Relaxed surfaces of TmBO3 (Cmcm)

Miller indices refer to the conventional cell with roughly a = 11.2 Å, b = 6.4 Å, c = 8.7 Å. A slab's termination, or an adsorbate's site, needn't be the most stable one. Unless it was free, the lattice is the bulk crystal's, which may come from another functional.

A (110) slab (12 B, 36 O and 12 Tm atoms), relaxed in r2SCAN:
60
Lattice="6.4406 0 0 0 8.7117 0 0 0 25.8316" pbc="T T F"
O 1.833 6.534 7.648
O 2.339 2.178 8.213
B 3.118 6.534 8.16
O 6.083 0.944 8.326
O 6.083 3.412 8.326
Tm 1.631 0.029 8.424
Tm 1.631 4.327 8.424
O 3.669 5.317 8.479
O 3.669 7.75 8.479
B 5.597 2.178 8.576
B 2.915 2.178 9.52
O 4.492 2.178 9.474
Tm 4.814 4.373 10.083
O 0.617 5.277 10.065
O 0.617 7.79 10.065
Tm 4.814 8.695 10.083
O 2.625 0.932 10.225
O 2.625 3.424 10.225
B 0.259 6.534 10.668
O 5.209 6.534 10.772
O 5.829 0.904 11.854
O 5.829 3.452 11.854
Tm 1.638 0.004 11.992
Tm 1.638 4.351 11.992
O 3.625 5.285 11.983
O 0.889 6.534 12.024
B 4.332 6.534 11.989
O 3.625 7.783 11.983
B 6.168 2.178 12.455
O 1.227 2.178 12.604
O 5.187 6.534 13.228
B 0.246 6.534 13.376
O 2.789 0.929 13.849
B 2.082 2.178 13.843
O 5.525 2.178 13.808
O 2.789 3.427 13.849
Tm 4.776 4.36 13.839
Tm 4.776 8.707 13.839
O 0.586 5.26 13.978
O 0.586 7.808 13.978
O 1.206 2.178 15.06
B 6.155 2.178 15.164
O 3.79 5.288 15.607
O 3.79 7.78 15.607
Tm 1.6 0.017 15.749
Tm 1.6 4.339 15.749
O 5.797 0.921 15.766
O 5.797 3.434 15.766
B 3.5 6.534 16.311
O 1.923 6.534 16.357
B 0.817 6.534 17.256
O 2.746 0.961 17.352
O 2.746 3.394 17.352
Tm 4.783 4.385 17.408
Tm 4.783 8.683 17.408
O 0.331 5.3 17.505
O 0.331 7.768 17.505
O 4.075 6.534 17.619
B 3.297 2.178 17.672
O 4.582 2.178 18.184

A (100) slab (12 B, 36 O and 12 Tm atoms), relaxed in r2SCAN with the first 24 atoms held:
60
Lattice="6.434 0 0 0 8.7117 0 0 0 25.2287" pbc="T T F"
Tm 3.217 0 11.33
O 5.421 0.927 11.262
O 5.421 3.429 11.262
Tm 3.217 4.356 11.33
O 1.013 5.283 11.262
O 1.013 7.785 11.262
B 5.068 2.178 11.87
B 1.366 6.534 11.87
O 3.571 2.178 11.999
O 2.863 6.534 11.999
Tm 0 0 13.23
O 2.017 0.907 13.23
B 2.714 2.178 13.23
O 5.699 2.178 13.23
O 2.017 3.449 13.23
Tm 0 4.356 13.23
O 4.417 5.263 13.23
O 0.735 6.534 13.23
B 3.72 6.534 13.23
O 4.417 7.805 13.23
O 3.571 2.178 14.46
O 2.863 6.534 14.46
B 5.068 2.178 14.589
B 1.366 6.534 14.589
O 2.498 2.178 7.6
O 3.936 6.534 7.6
O 5.182 0.943 7.733
O 5.182 3.413 7.733
O 1.252 5.299 7.733
O 1.252 7.769 7.733
Tm 3.217 0 7.844
Tm 3.217 4.356 7.844
B 5.667 2.178 7.976
B 0.767 6.534 7.976
O 0.342 2.178 8.875
B 1.92 2.178 8.892
B 4.514 6.534 8.892
O 6.092 6.534 8.875
Tm 0 0 9.525
Tm 0 4.356 9.525
O 2.208 0.929 9.61
O 2.208 3.427 9.61
O 4.226 5.285 9.61
O 4.226 7.782 9.61
Tm 3.217 0 15.177
O 5.426 0.926 15.192
O 5.426 3.43 15.192
Tm 3.217 4.356 15.177
O 1.008 5.282 15.192
O 1.008 7.786 15.192
O 2.064 0.959 16.777
O 2.064 3.397 16.777
O 4.37 5.315 16.777
O 4.37 7.752 16.777
Tm 0 0 16.853
Tm 0 4.356 16.853
B 1.523 2.178 17.089
B 4.911 6.534 17.089
O 0.231 2.178 17.605
O 6.203 6.534 17.605

A (113) slab (24 B, 72 O and 24 Tm atoms), relaxed in r2SCAN with the first 52 atoms held:
120
Lattice="6.4406 0 0 -3.2006 18.8551 0 0 0 25.2451" pbc="T T F"
B 2.976 10.361 10.705
Tm -1.632 15.083 10.701
O -2.793 17.174 10.657
O 4.47 10.248 10.764
O -0.591 12.931 10.777
B 3.467 0.1 11.14
Tm 1.645 4.866 11.112
O 2.623 6.831 11.134
O 0.6 2.684 11.227
O -1.227 18.838 11.201
B -1.111 9.155 11.334
O 2.338 9.158 11.332
O 0.613 15.421 11.547
O 2.627 11.484 11.554
Tm 1.62 13.453 11.551
O 0.902 17.748 11.769
B -2.089 17.751 11.767
O -0.6 5.366 11.874
O 4.467 8.068 11.9
O 3.818 1.219 11.967
Tm 4.795 3.184 11.989
B 2.974 7.95 11.961
O 3.831 13.975 12.324
O -1.23 16.657 12.337
O -0.408 9.731 12.444
Tm -1.568 11.822 12.4
B 0.264 16.544 12.396
Tm 1.607 1.553 12.838
O 2.806 3.632 12.801
O -2.793 18.33 12.876
O 0.421 12.231 13.232
O 1.243 5.305 13.34
B -0.251 5.418 13.281
Tm 1.582 10.14 13.277
O 2.623 7.987 13.353
O 5.837 1.888 13.709
B 3.48 14.012 13.715
Tm 1.658 18.778 13.688
O 1.987 13.894 13.776
O 0.613 16.596 13.802
B 2.102 4.211 13.909
O 5.551 4.214 13.908
O -0.6 6.541 14.129
Tm 4.834 8.509 14.126
O 3.826 10.478 14.123
B 1.124 12.807 14.343
O 4.116 12.804 14.344
O 2.614 0.423 14.45
B -0.253 3.007 14.537
O 1.24 3.124 14.476
O 3.831 15.131 14.543
Tm -1.632 17.096 14.564
O 2.646 13.211 7.588
O 0.584 9.371 7.792
Tm 1.469 11.43 7.937
O 3.781 2.936 8.045
O 1.211 15.182 8.134
O 2.728 18.028 8.236
Tm 4.971 1.195 8.388
B -0.1 15.24 8.477
O 5.201 4.901 8.573
O -0.573 11.721 8.61
B 2.149 13.984 8.604
Tm -1.36 9.649 8.655
O 3.782 7.893 8.768
O -0.859 14.149 8.782
B 0.086 4.99 8.882
O -0.591 16.468 8.908
B 4.288 3.738 9.045
O 0.587 1.491 9.06
Tm -1.808 18.367 9.074
O 0.843 3.893 9.22
O 0.6 6.202 9.241
Tm 1.677 8.214 9.265
O 2.641 10.383 9.316
B -0.282 12.883 9.369
O 1.21 13.038 9.403
O 3.776 0.075 9.725
O 2.871 14.673 9.723
Tm 1.728 16.783 9.663
B 0.283 2.658 9.822
O 5.232 2.77 9.858
Tm 4.682 6.526 10.132
O 3.567 4.39 10.174
O -0.358 8.575 10.267
O 2.009 11.703 14.849
Tm 1.629 6.956 14.905
O 2.812 4.791 15.025
O 0.609 9.008 14.96
B 3.524 11.578 14.975
O 0.423 13.313 15.527
Tm 1.733 15.435 15.528
O 2.886 17.518 15.552
O 4.425 0.306 15.838
B 2.933 0.431 15.846
O 3.643 7.291 15.892
O 5.879 3.025 15.961
Tm 4.765 5.04 15.952
Tm -1.735 13.826 16.165
O -1.213 8.935 16.443
B 0.319 9.184 16.409
O 3.837 11.674 16.366
O -0.594 15.733 16.459
O -0.835 18.049 16.457
O 2.634 1.593 16.63
Tm 1.839 3.57 16.584
B 4.626 7.761 16.701
B 2.165 18.184 16.654
B -0.086 16.958 16.81
O 0.622 5.451 16.853
Tm 1.805 12.104 16.922
O 2.735 14.121 16.92
O 0.923 7.794 16.967
O 0.769 10.285 17.072
O 1.232 17.035 17.138
B 0.198 6.692 17.227
Tm 4.69 1.866 17.297
O 3.75 3.909 17.437
O 5.255 6.772 17.498
O 5.869 0.134 17.66

A (310) slab (24 B, 72 O and 24 Tm atoms), relaxed in r2SCAN:
120
Lattice="8.7117 0 0 0 11.1479 0 0 0 27.6802" pbc="T T F"
O 5.221 0.917 7.923
O 7.847 0.917 7.923
O 5.296 4.573 8.115
O 7.772 4.573 8.115
B 6.534 5.095 8.09
B 6.534 7.949 8.075
O 5.297 8.489 8.093
O 7.771 8.489 8.093
O 6.534 6.53 8.254
B 6.534 0.985 8.502
O 2.178 3.372 8.578
O 2.178 5.886 8.556
Tm 0.066 2.794 9.03
Tm 4.29 2.794 9.03
Tm 0.133 6.464 9.071
Tm 4.223 6.464 9.071
Tm 4.459 10.285 9.07
Tm 8.608 10.285 9.07
O 6.534 2.2 9.393
B 2.178 4.616 9.352
O 6.534 10.851 9.443
O 2.178 10.247 9.665
O 0.928 8.274 10.023
O 3.427 8.274 10.023
O 0.907 1.04 10.067
O 3.449 1.04 10.067
O 0.931 4.649 10.178
O 3.425 4.649 10.178
B 2.178 8.882 10.347
B 2.178 0.443 10.384
B 6.534 2.305 10.858
B 6.534 10.743 10.911
O 5.275 6.496 11.005
O 7.792 6.496 11.005
O 5.272 2.899 11.231
O 7.796 2.899 11.231
O 5.251 10.125 11.231
O 7.817 10.125 11.231
O 6.534 0.937 11.537
B 6.534 6.495 11.711
O 2.178 9.022 11.845
O 2.178 0.303 11.872
Tm 0.018 4.637 12.17
Tm 4.338 4.637 12.17
Tm 0.015 8.355 12.229
Tm 4.341 8.355 12.229
Tm 0.007 0.979 12.282
Tm 4.349 0.979 12.282
O 6.534 5.27 12.579
O 6.534 7.726 12.569
B 2.178 10.228 12.724
O 2.178 4.664 12.971
O 0.91 6.625 13.245
O 3.446 6.625 13.245
O 0.931 2.696 13.263
O 3.424 2.696 13.263
O 0.927 10.22 13.427
O 3.429 10.22 13.427
B 2.178 3.31 13.614
B 2.178 6.022 13.605
B 6.534 5.148 14.075
B 6.534 7.86 14.066
O 5.283 0.951 14.253
O 7.785 0.951 14.253
O 5.266 4.546 14.435
O 7.802 4.546 14.435
O 5.287 8.475 14.418
O 7.78 8.475 14.418
O 6.534 6.507 14.709
B 6.534 0.943 14.956
O 2.178 3.445 15.112
O 2.178 5.9 15.101
Tm 4.362 10.191 15.398
Tm 8.705 10.191 15.398
Tm 4.371 2.815 15.451
Tm 8.697 2.815 15.451
Tm 4.374 6.534 15.51
Tm 8.693 6.534 15.51
O 6.534 2.148 15.836
O 6.534 10.867 15.808
B 2.178 4.675 15.969
O 2.178 10.234 16.144
O 0.895 1.046 16.449
O 3.461 1.046 16.449
O 0.916 8.272 16.449
O 3.44 8.272 16.449
O 0.919 4.675 16.675
O 3.436 4.675 16.675
B 2.178 0.428 16.769
B 2.178 8.865 16.823
B 6.534 2.289 17.333
B 6.534 10.728 17.296
O 5.287 6.522 17.503
O 7.781 6.522 17.503
O 5.263 10.13 17.613
O 7.805 10.13 17.613
O 5.284 2.897 17.657
O 7.783 2.897 17.657
O 6.534 0.924 18.015
O 2.178 0.32 18.237
B 6.534 6.554 18.328
O 2.178 8.971 18.287
Tm 0.103 0.885 18.61
Tm 4.252 0.885 18.61
Tm 4.489 4.707 18.609
Tm 8.578 4.707 18.609
Tm 4.422 8.377 18.65
Tm 8.646 8.377 18.65
O 6.534 5.284 19.124
O 6.534 7.799 19.102
B 2.178 10.185 19.178
O 2.178 4.64 19.426
O 0.941 2.681 19.588
O 3.415 2.681 19.588
B 2.178 3.221 19.605
B 2.178 6.075 19.59
O 0.94 6.597 19.566
O 3.416 6.597 19.566
O 0.865 10.253 19.758
O 3.491 10.253 19.758

A (112) slab (18 B, 54 O and 18 Tm atoms), relaxed in r2SCAN:
90
Lattice="6.4406 0 0 0.0131 14.1481 0 0 0 25.4481" pbc="T T F"
O 2.355 10.964 7.717
O 3.873 3.732 7.764
O 5.266 5.772 7.954
B 0.164 5.858 8.209
O 0.696 7.106 8.343
Tm 1.438 9.224 8.402
Tm 4.975 2.033 8.47
B 4.378 4.676 8.611
O 5.852 0.026 8.66
O 0.91 4.822 8.71
O 5.895 9.477 8.878
B 2.913 11.44 8.89
O 0.613 2.434 9.057
O 4.361 11.343 9.072
Tm 1.342 0.426 9.423
Tm 4.855 7.545 9.436
O 2.533 12.727 9.514
B 0.359 3.727 9.575
O 5.314 3.878 9.611
O 3.658 5.512 9.6
B 5.221 10.401 9.767
O 3.674 1.183 9.913
O 2.68 8.069 9.975
O 2.28 10.376 10.02
Tm 4.808 13.17 10.236
Tm 1.779 6.059 10.408
O 4.44 9.43 10.645
B 2.98 9.311 10.742
O 5.998 11.172 10.725
O 0.755 4.075 10.942
O 5.832 6.757 11.106
O 0.366 13.714 11.21
B 3.39 1.416 11.305
O 1.899 1.318 11.444
Tm 4.856 4.623 11.631
Tm 1.513 11.728 11.562
O 3.792 2.665 11.933
O 4.041 0.328 12.1
O 2.663 9.467 12.121
B 1.056 0.339 12.205
O 2.893 5.243 12.278
O 3.743 12.148 12.351
O 1.284 6.934 12.487
B 6.234 7.073 12.499
Tm 1.607 3.168 12.724
Tm 4.834 10.242 12.724
B 3.434 13.412 12.949
O 1.943 13.55 12.961
O 5.924 8.336 13.098
O 0.321 1.094 13.17
B 2.158 5.997 13.243
O 5.614 6.009 13.348
O 0.563 11.018 13.327
O 5.862 3.672 13.515
Tm 4.799 1.713 13.817
Tm 1.714 8.757 13.886
O 1.314 5.018 14.004
B 6.264 4.92 14.143
O 2.86 6.77 14.238
O 3.835 13.727 14.342
O 2.459 2.262 14.506
O 3.67 9.313 14.723
B 0.247 11.174 14.706
O 5.228 11.054 14.803
Tm 1.435 0.278 15.04
Tm 4.859 7.315 15.212
O 0.947 10.109 15.428
O 5.98 5.153 15.535
O 0.547 12.416 15.473
B 4.447 10.084 15.681
O 5.997 0.824 15.848
O 4.341 2.459 15.837
B 2.854 2.609 15.873
O 0.693 7.758 15.934
Tm 1.871 5.91 16.025
Tm 4.812 12.939 16.013
O 2.601 3.903 16.391
O 5.306 9.141 16.376
B 0.314 9.045 16.558
O 3.772 11.007 16.57
O 2.304 1.515 16.738
B 5.276 1.66 16.837
O 3.802 6.31 16.788
Tm 4.679 4.304 16.978
Tm 1.789 11.261 17.046
O 2.53 13.378 17.105
B 3.05 0.479 17.239
O 4.388 0.564 17.494
O 5.782 2.605 17.684
O 0.872 9.521 17.731

A (203) slab (24 B, 72 O and 24 Tm atoms), relaxed in r2SCAN with the first 47 atoms held:
120
Lattice="6.434 0 0 -3.217 18.8702 0 0 0 25.2789" pbc="T T F"
Tm 3.217 12.667 10.724
O 2.017 10.564 10.796
O -2.204 14.614 10.755
O -2.482 16.937 10.956
B 0.503 16.937 10.956
O 5.234 4.44 11.117
O 1.013 0.39 11.158
Tm 0 2.337 11.189
O 1.013 13.156 11.514
O -0.354 15.846 11.524
B 1.851 6.233 11.617
Tm 0 10.982 11.6
B -1.851 15.731 11.584
O 0.354 6.119 11.676
O -1.013 8.809 11.687
Tm 3.217 0.757 12.011
O 2.204 2.704 12.043
O 1.2 17.524 12.084
B -0.503 5.027 12.244
O 2.482 5.027 12.244
O 2.204 7.351 12.445
O 4.417 11.401 12.405
Tm 3.217 9.298 12.477
O 5.421 1.246 12.802
O 0.354 3.936 12.812
B 1.851 3.821 12.872
B 1.366 13.194 12.905
Tm 3.217 17.943 12.888
O 2.863 13.079 12.964
O -2.204 15.769 12.975
Tm 0 7.717 13.299
O 1.013 9.664 13.331
O 5.234 5.614 13.372
O 0.735 11.988 13.532
B 3.72 11.988 13.532
O 1.013 14.311 13.733
O -1.2 18.361 13.693
Tm 0 16.258 13.765
O 4.23 8.207 14.09
O 2.863 10.896 14.1
B 5.068 1.284 14.193
Tm 3.217 6.033 14.176
B 1.366 10.782 14.16
O 3.571 1.17 14.252
O 2.204 3.859 14.263
Tm 3.217 14.678 14.587
O 2.204 16.625 14.619
O 1.694 16.145 7.162
O -0.947 10.879 7.6
B 1.485 14.999 7.664
O -0.387 4.129 7.835
O 1.09 7.026 7.868
B 4.643 4.208 8.043
Tm 0.131 9.077 7.991
O 4.133 0.601 8.248
O 3.941 3.086 8.339
O 4.183 5.448 8.306
Tm 0.051 17.59 8.325
O 1.676 13.998 8.422
O -1.018 15.586 8.388
O 2.057 9.405 8.589
B 0.224 3.167 8.657
Tm 3.023 7.355 8.708
B 4.535 1.729 8.903
O 6.073 1.98 8.91
B -1.393 11.183 8.878
O -2.117 18.074 8.903
Tm 3.462 16.138 9.009
O 3.58 11.159 9.17
Tm 0.088 5.896 9.343
O -1.07 7.729 9.373
O 1.181 3.644 9.498
B 2.756 10.066 9.646
O -0.982 12.364 9.683
O -0.736 10.013 9.756
O 1.273 16.418 9.847
Tm -0.124 14.274 9.9
O 2.217 6.181 10.224
O 3.575 8.918 10.25
B -1.392 8.822 10.313
B -1.838 18.175 10.307
O 4.215 1.87 10.354
Tm 3.228 3.923 10.411
O -0.35 18.033 10.43
O -2.005 12.62 14.588
B 2.717 0.06 14.824
O 5.739 0.087 14.775
O 5.451 2.42 14.97
O 1.246 6.472 15.053
Tm 0.176 4.34 15.202
O 0.403 17.848 15.318
O -0.389 8.132 15.448
B 4.551 8.253 15.505
O 1.028 10.816 15.544
Tm -0.111 12.838 15.521
B 1.933 17.761 15.457
O -0.887 15.053 15.69
O 2.017 0.528 16.001
Tm 3.152 2.72 16.004
O 4.234 4.675 16.064
O 3.993 6.989 16.089
B 0.547 7.169 16.214
O 2.338 13.566 16.163
O 4.256 9.397 16.288
B 4.751 5.898 16.415
Tm 3.359 11.388 16.375
Tm -0.09 1.278 16.597
O 1.111 3.053 16.65
O -0.352 5.976 16.702
O 2.259 17.864 16.827
Tm -0.107 9.733 16.964
O -1.116 11.717 17
B -0.279 15.24 16.972
O 1.092 7.939 17.208
B 1.635 13.311 17.35
O 4.325 1.477 17.388
O 0.455 14.102 17.449
Tm 0.276 18.347 17.422
O -0.379 16.349 17.69
O 1.917 12.167 17.96

A (101) slab (18 B, 54 O and 18 Tm atoms), relaxed in r2SCAN:
90
Lattice="6.434 0 0 0 14.1571 0 0 0 27.0299" pbc="T T F"
O 1.27 4.641 7.893
Tm 3.166 5.046 8.514
O 4.325 3.323 8.824
O 5.012 10.363 8.847
O 2.914 0.588 9.349
Tm 6.371 4.031 9.323
O 5.058 5.899 9.277
O 0.283 7.654 9.34
B 1.535 0.706 9.585
B 1.604 7.778 9.604
Tm 3.222 10.849 9.607
O 2.119 9.014 9.7
O 1.036 1.93 9.777
O 0.776 13.782 9.974
O 2.401 6.734 10.052
B 5.837 6.688 10.103
Tm 6.171 9.655 10.341
O 1.049 11.424 10.314
B 3.679 14.015 10.286
O 2.278 4.394 10.445
Tm 3.431 2.61 10.564
O 3.402 12.768 10.638
B 1.035 12.649 10.824
O 0.351 5.723 10.887
B 1.806 5.608 10.974
O 4.481 0.614 11.082
O 5.241 7.514 11.158
O 5.532 3.139 11.352
O 4.119 10.109 11.352
Tm 0.08 1.097 11.819
Tm 3.23 8.007 11.884
O 1.076 13.022 12.155
O 2.213 5.949 12.321
O 2.089 1.52 12.514
O 1.237 8.528 12.605
B 5.146 3.415 12.694
O 6.068 10.31 12.682
B 4.593 10.422 12.67
O 3.65 3.298 12.781
Tm 0.018 6.615 12.975
Tm 3.263 13.607 12.968
O 4.245 11.69 13.274
O 5.485 4.638 13.371
B 2.799 2.303 13.515
O 5.773 2.303 13.515
B 0.521 9.381 13.515
O 3.965 9.381 13.515
O 5.485 14.125 13.659
O 4.245 7.073 13.756
Tm 3.263 5.155 14.062
Tm 0.018 12.148 14.055
O 3.65 1.308 14.249
B 5.146 1.191 14.336
O 6.068 8.453 14.347
B 4.593 8.341 14.36
O 1.237 10.235 14.425
O 2.089 3.086 14.516
O 2.213 12.814 14.709
O 1.076 5.741 14.875
Tm 3.23 10.756 15.146
Tm 0.08 3.509 15.211
O 5.532 1.467 15.678
O 4.119 8.654 15.678
O 4.481 3.992 15.948
O 5.241 11.249 15.872
O 0.351 13.039 16.143
B 1.806 13.155 16.056
B 1.035 6.114 16.206
O 3.402 5.995 16.392
Tm 3.431 1.996 16.465
O 2.278 0.212 16.585
B 3.679 4.748 16.744
O 1.049 7.339 16.716
Tm 6.171 9.108 16.689
B 5.837 12.075 16.927
O 2.401 12.029 16.978
O 0.776 4.981 17.056
O 1.036 2.676 17.253
O 2.119 9.749 17.33
B 1.535 3.9 17.445
Tm 3.222 7.914 17.423
B 1.604 10.985 17.425
Tm 6.371 0.575 17.707
O 2.914 4.018 17.681
O 0.283 11.109 17.69
O 5.058 12.864 17.753
O 4.325 1.283 18.206
O 5.012 8.4 18.183
Tm 3.166 13.717 18.516
O 1.27 14.121 19.137
